Relaxed structures from a DFT study of the reaction Si-Si + HF → Si-F + H-Si of one molecule with one Si-Si bond in amorphous SiOₓ with x = 1.75 (modelled as Si40O70)

They can include metastable forms, forms that only their symmetry keeps from distorting, and reference structures, such as a clean host or a free molecule. Many lattices were held, and may come from another functional. Learned potentials proposed many of the starting structures, and made any amorphous part.

A cell of the film after the reaction (1 F, 1 H, 70 O and 40 Si atoms), relaxed in r2SCAN+rVV10:
112
Lattice="11.7661 0.1182 -0.249 0.117 11.8672 0.2287 -0.248 0.2287 11.9931" pbc="T T T"
O 2.792 5.578 0.056
O 10.83 8.41 0.181
O 5.685 11.022 0.332
O 3.246 0.472 0.619
Si 9.402 7.856 0.711
O 8.167 1.411 0.931
O 0.316 5.426 0.955
O 4.871 8.121 0.95
O 4.927 4.349 1.193
Si 4.788 11.808 1.439
O 9.727 6.495 1.536
O 8.643 8.983 1.577
O 5.675 1.077 1.816
Si 11.095 5.703 1.974
Si 7.263 0.866 2.186
O 10.691 4.16 2.352
O 6.129 6.41 2.405
Si 5.755 4.847 2.46
Si 5.318 7.821 2.486
O 7.14 4.044 2.647
O 4.417 10.799 2.637
O 7.694 11.168 2.688
Si 7.887 9.572 2.882
O 6.437 8.871 3.042
O 2.003 7.137 3.423
O 11.362 8.586 3.419
O 7.586 1.68 3.551
O 10.455 1.694 3.646
Si 10.514 3.305 3.704
O 4.786 4.578 3.722
Si 0.407 7.024 3.8
Si 3.429 7.757 3.941
Si 7.646 3.247 3.967
O 8.845 9.24 4.151
Si 3.922 10.692 4.159
O 3.1 9.312 4.308
O 10.731 11.011 4.343
O 9.121 3.725 4.395
Si 10.427 9.432 4.468
O 2.949 11.922 4.54
Si 10.769 0.584 4.809
F -0.006 3.617 4.827
O 6.724 3.632 5.239
Si 5.16 4.095 5.228
O 5.187 10.636 5.175
O 3.954 7.011 5.287
O 0.535 0.781 5.407
O 0.293 6.672 5.397
O 4.299 2.745 5.469
Si 2.071 0.478 5.697
O 10.803 8.917 5.968
O 9.869 0.639 6.193
Si 4.463 5.976 6.43
Si 3.281 2.223 6.638
Si 0.24 7.759 6.608
O 1.681 8.51 6.583
O 6.622 8.953 6.666
Si 5.48 10.108 6.677
O 10.041 5.08 6.821
O 11.093 2.632 7.046
O 0.879 4.578 6.969
O 2.203 11.097 6.953
O 8.005 6.639 7.117
O 4.136 9.436 7.325
Si 11.278 4.194 7.385
O 3.231 5.501 7.36
O 5.459 6.723 7.449
Si 2.521 9.599 7.427
Si 2.333 4.167 7.515
O 5.99 11.393 7.514
Si 10.037 1.524 7.586
Si 6.794 7.613 7.567
O 4.184 1.53 7.82
Si 8.93 5.566 7.896
O 6.772 1.942 8
O -0.032 7.163 8.077
Si 5.592 0.843 8.185
O 8.139 4.228 8.412
Si 8.132 2.598 8.617
O 10.763 0.761 8.84
H 11.254 4.284 8.849
O 1.968 9.436 8.927
O 2.089 3.877 9.069
O 9.687 6.318 9.14
O 7.072 8.042 9.084
Si 11.137 7.059 9.33
O 5.517 0.359 9.72
O 8.134 2.324 10.243
O 10.891 10.343 10.194
O 2.404 1.596 10.268
O 0.423 5.986 10.392
Si 2.389 3.182 10.461
O 3.717 8.427 10.522
Si 2.427 9.37 10.463
Si 10.991 11.921 10.531
Si 6.984 8.512 10.62
O 7.159 10.131 10.653
Si 11.336 8.894 10.758
O 3.828 3.76 10.945
O 2.83 10.855 10.937
Si 6.513 11.541 11.128
O 4.963 6.239 11.221
Si 2.118 0.367 11.272
O 9.652 0.483 11.271
O 1.178 8.818 11.336
O 0.495 0.25 11.359
Si 8.162 1.137 11.381
O 8.197 7.788 11.43
Si 4.937 7.861 11.416
O 1.208 3.689 11.475
Si 1.028 5.301 11.724
Si 4.001 5.1 11.835

A cell of the film with the gas or its products, at a minimum along the reaction's path (1 F, 1 H, 70 O and 40 Si atoms), relaxed in r2SCAN+rVV10:
112
Lattice="11.6519 -0.2501 0.1872 -0.25 11.7529 0.1363 0.1864 0.1357 11.909" pbc="T T T"
O 5.322 3.06 0.215
O 11.432 2.778 0.532
Si 6.374 8.519 0.693
O 7.827 3.697 0.988
O 2.152 7.173 0.951
Si 11.193 4.265 1.158
O 7.871 8.44 1.308
Si 2.733 1.542 1.601
Si 9.007 4.478 1.806
O 1.25 0.93 1.942
O 5.37 8.242 1.947
O 8.68 6.051 2.006
O 2.891 3.017 2.269
O 0.286 4.695 2.399
Si 8.679 7.609 2.422
Si 2.167 7.885 2.416
O 4.175 10.458 2.444
O 10.156 8.255 2.48
O 1.065 9.084 2.504
Si 4.218 0.214 2.841
Si 4.213 8.893 2.883
O 5.652 0.961 3.076
Si 0.202 0.652 3.163
O 9.133 3.747 3.25
Si 11.254 9.069 3.337
O 10.707 1.545 3.367
O 10.964 10.666 3.356
O 1.734 6.724 3.469
Si 1.185 5.2 3.634
Si 2.941 3.732 3.725
O 8.167 1.397 3.807
O 4.36 4.517 3.845
O 7.989 7.752 3.882
Si 9.456 2.36 3.997
O 3.503 0.066 4.315
Si 6.623 1.454 4.267
O 6.677 5.527 4.505
O 4.565 8.773 4.47
O 0.978 0.749 4.594
O 6.278 2.951 4.768
O 11.243 8.402 4.817
O 2.888 2.569 4.873
Si 5.594 4.393 4.885
O 0.241 5.237 4.976
Si 7.181 6.973 5.053
Si 2.486 1.003 5.167
O 9.721 2.789 5.539
O 6.476 0.484 5.55
Si 5.334 8.188 5.783
O 2.504 5.499 6.188
O 8.199 6.7 6.299
O 5.011 4.642 6.39
Si 0.912 5.662 6.384
Si 11.129 8.205 6.409
O 4.367 7.195 6.627
O 0.501 7.222 6.733
O 5.663 9.361 6.858
Si 7.175 0.447 7.018
O 8.723 0.93 7.001
Si 3.914 5.69 6.963
O 11.545 9.658 7.032
Si 9.584 2.291 7.066
Si 9.014 7.74 7.273
O 8.244 9.197 7.298
Si 2.508 0.876 7.487
O 0.492 4.654 7.571
O 11.063 2.029 7.68
O 2.054 2.437 7.718
Si 6.884 9.982 7.73
O 6.348 1.467 7.996
O 8.808 3.337 8.039
Si 0.651 3.131 8.113
O 3.915 0.54 8.223
Si -0.068 10.609 8.302
O 1.151 11.654 8.302
H 0.326 7.084 8.446
O 3.663 5.461 8.529
O 10.217 11.09 9.008
Si 5.148 1.203 9.051
O 0.128 9.382 9.34
O 6.657 9.841 9.345
F 11.505 6.492 9.382
Si 8.816 6.924 9.438
Si 8.745 3.835 9.577
O 9.185 5.37 9.634
O 4.572 2.533 9.742
O 0.62 3.093 9.724
O 7.22 7.056 9.744
Si 3.531 5.894 10.079
O 5.765 0.24 10.21
O 7.298 3.657 10.287
O 2.184 6.745 10.323
O 4.727 6.907 10.447
O 9.754 3.027 10.524
O 9.596 7.814 10.544
Si 6.695 10.907 10.579
Si 9.783 11.352 10.571
O 8.177 11.6 10.627
Si 10.898 8.723 10.839
O 10.9 0.812 11.036
Si 11.154 2.394 10.986
O 3.522 4.55 10.996
Si 6.229 6.99 11.03
Si 4.159 3.072 11.209
O 10.26 10.08 11.457
Si 1.298 7.015 11.647
O 0.31 8.286 11.625
Si 6.842 4.058 11.805
O 3.158 1.998 11.921
O 6.501 5.629 11.87
O 0.382 5.714 11.868
O 6.384 10.142 11.961

A cell of the film with the gas or its products, at a minimum along the reaction's path (1 F, 1 H, 70 O and 40 Si atoms), relaxed in r2SCAN+rVV10:
112
Lattice="11.6519 -0.2501 0.1872 -0.25 11.7529 0.1363 0.1864 0.1357 11.909" pbc="T T T"
O 5.336 3.052 0.192
O 11.432 2.77 0.502
Si 6.353 8.526 0.695
O 7.834 3.71 0.962
O 2.2 7.194 0.969
Si 11.197 4.236 1.167
O 7.85 8.447 1.307
Si 2.747 1.552 1.589
Si 9.008 4.484 1.793
O 1.251 0.979 1.93
O 5.347 8.232 1.943
O 8.695 6.062 1.971
O 2.95 3.027 2.246
O 0.293 4.619 2.407
Si 8.677 7.615 2.409
O 4.17 10.448 2.439
Si 2.161 7.882 2.457
O 10.146 8.277 2.454
O 1.054 9.075 2.522
Si 4.203 0.202 2.84
Si 4.212 8.89 2.901
Si 0.193 0.681 3.138
O 5.631 0.955 3.089
O 9.107 3.76 3.241
O 10.691 1.566 3.34
Si 11.231 9.099 3.324
O 10.963 10.698 3.292
O 1.688 6.695 3.459
Si 1.185 5.153 3.635
Si 2.971 3.725 3.712
O 8.153 1.4 3.784
O 4.382 4.52 3.86
O 7.99 7.731 3.871
Si 9.437 2.369 3.98
O 3.469 0.034 4.301
Si 6.616 1.442 4.271
O 6.698 5.508 4.537
O 4.593 8.783 4.479
O 0.958 0.768 4.576
O 2.912 2.547 4.844
O 6.275 2.932 4.795
O 11.165 8.488 4.815
Si 5.606 4.381 4.91
O 0.249 5.144 4.975
Si 7.2 6.963 5.062
Si 2.47 0.994 5.151
O 6.489 0.457 5.545
O 9.697 2.788 5.523
Si 5.35 8.178 5.789
O 2.503 5.475 6.172
O 8.225 6.707 6.302
O 5.011 4.63 6.411
Si 0.904 5.666 6.364
Si 11.152 8.208 6.405
O 0.534 7.23 6.568
O 4.368 7.184 6.614
Si 3.901 5.684 6.949
O 5.671 9.342 6.874
O -0.064 9.896 6.87
Si 7.184 0.435 7.016
O 8.731 0.921 6.997
Si 9.581 2.29 7.05
Si 9.043 7.75 7.274
O 8.256 9.201 7.304
Si 2.503 0.885 7.472
O 0.498 4.668 7.572
O 11.064 2.038 7.653
O 2.058 2.451 7.692
Si 6.893 9.973 7.738
O 6.355 1.465 7.983
O 8.802 3.335 8.02
Si 0.652 3.14 8.089
O 3.917 0.549 8.198
Si -0.044 10.604 8.319
O 1.148 11.683 8.312
O 3.626 5.482 8.523
Si 5.149 1.205 9.031
O 10.218 11.061 9.009
F 11.614 6.477 9.333
H 0.901 6.684 9.322
Si 8.832 6.927 9.43
O 0.188 9.417 9.394
O 6.654 9.829 9.351
Si 8.753 3.846 9.554
O 9.221 5.374 9.599
O 4.575 2.538 9.722
O 0.616 3.086 9.701
O 7.239 7.05 9.766
Si 3.538 5.889 10.075
O 5.76 0.24 10.193
O 7.302 3.695 10.264
O 2.151 6.724 10.334
O 4.714 6.921 10.44
O 9.749 3.022 10.503
O 9.65 7.789 10.53
Si 6.686 10.905 10.577
Si 9.778 11.335 10.568
O 8.172 11.59 10.624
Si 10.922 8.728 10.851
O 10.894 0.803 11.019
Si 11.149 2.384 10.959
O 3.528 4.55 10.99
Si 6.223 6.997 11.032
Si 4.17 3.066 11.194
O 10.246 10.068 11.467
Si 1.311 7.024 11.717
O 0.324 8.287 11.654
Si 6.844 4.07 11.787
O 3.168 1.995 11.906
O 6.469 5.633 11.873
O 0.413 5.715 11.92
O 6.362 10.149 11.962

A cell of the film after the reaction (1 F, 1 H, 70 O and 40 Si atoms), relaxed in r2SCAN+rVV10:
112
Lattice="11.6519 -0.2501 0.1872 -0.25 11.7529 0.1363 0.1864 0.1357 11.909" pbc="T T T"
O 5.316 2.988 0.374
O 11.368 2.703 0.552
Si 6.374 8.476 0.63
O 7.859 3.666 1.125
Si 11.235 4.234 1.126
O 2.271 7.01 1.071
O 7.861 8.46 1.275
Si 2.738 1.601 1.642
Si 9.067 4.521 1.838
O 5.329 8.276 1.866
O 1.245 1.04 2.001
O 8.731 6.102 1.978
O 2.941 3.088 2.269
O 0.315 4.696 2.379
Si 8.684 7.663 2.408
O 1.064 9.075 2.428
O 4.141 10.493 2.415
Si 2.157 7.859 2.465
O 10.142 8.347 2.463
Si 4.238 0.25 2.836
Si 4.187 8.92 2.836
O 5.699 0.969 3.003
Si 0.233 0.718 3.24
O 9.249 3.864 3.312
Si 11.279 9.128 3.302
O 11.019 10.732 3.349
O 10.744 1.613 3.535
O 1.63 6.765 3.551
Si 2.955 3.819 3.717
Si 1.143 5.207 3.671
O 8.188 1.522 3.753
O 4.336 4.683 3.813
O 7.968 7.812 3.85
Si 9.471 2.463 4.071
Si 6.635 1.563 4.176
O 3.584 0.136 4.339
O 4.515 8.817 4.425
O 1.056 0.773 4.643
O 6.245 3.068 4.599
O 6.696 5.625 4.563
Si 5.577 4.498 4.84
O 11.293 8.485 4.781
O 2.949 2.645 4.861
O 0.207 5.144 5.019
Si 7.141 7.109 5.059
Si 2.565 1.08 5.187
O 6.477 0.667 5.507
O 9.584 2.894 5.634
Si 5.254 8.251 5.759
O 2.425 5.534 6.221
O 4.962 4.662 6.34
Si 0.822 5.671 6.436
O 8.123 6.989 6.352
Si 11.162 8.274 6.371
O 4.323 7.211 6.594
O 0.357 7.208 6.681
O 5.511 9.449 6.831
O 8.121 9.585 6.784
O 0.081 9.905 6.847
Si 3.865 5.703 6.93
Si 7.119 0.615 6.992
O 8.704 0.972 7.07
Si 9.577 2.326 7.143
Si 8.961 8.199 7.076
Si 2.581 0.966 7.507
O 11.101 2.028 7.606
Si 6.788 10.139 7.559
O 0.459 4.686 7.679
O 2.07 2.501 7.807
O 6.348 1.692 7.949
O 3.996 0.615 8.219
Si 0.623 3.137 8.154
F 9.575 6.064 8.211
O 8.894 3.315 8.256
Si 0.125 10.579 8.309
O 1.263 11.702 8.309
O 3.67 5.408 8.495
H 8.907 8.231 8.548
Si 5.234 1.264 9.044
O 10.37 10.982 9.019
O 6.812 9.805 9.169
O 0.436 9.379 9.358
Si 9.203 6.349 9.739
O 4.641 2.509 9.848
O 0.454 3.003 9.754
Si 8.786 3.49 9.862
Si 3.693 5.857 10.036
O 7.663 6.785 9.962
O 5.955 0.223 10.064
O 5.014 6.774 10.229
O 9.443 4.888 10.376
O 2.384 6.745 10.375
O 10.264 7.344 10.361
O 7.282 3.484 10.453
Si 6.813 10.821 10.452
O 9.608 2.362 10.639
Si 9.914 11.146 10.586
O 8.318 11.427 10.639
Si 11.208 8.573 10.785
O 3.654 4.563 11.021
Si 6.418 6.851 11.034
Si 11.146 2.115 11.075
O 11.131 0.497 11.166
Si 4.2 3.06 11.292
O 10.261 9.753 11.349
Si 1.49 6.916 11.708
O 0.59 8.254 11.67
O 0.523 5.627 11.825
O 6.363 10.038 11.786
O 3.124 2.029 11.95
Si 6.849 3.963 11.96
O 6.494 5.533 11.971
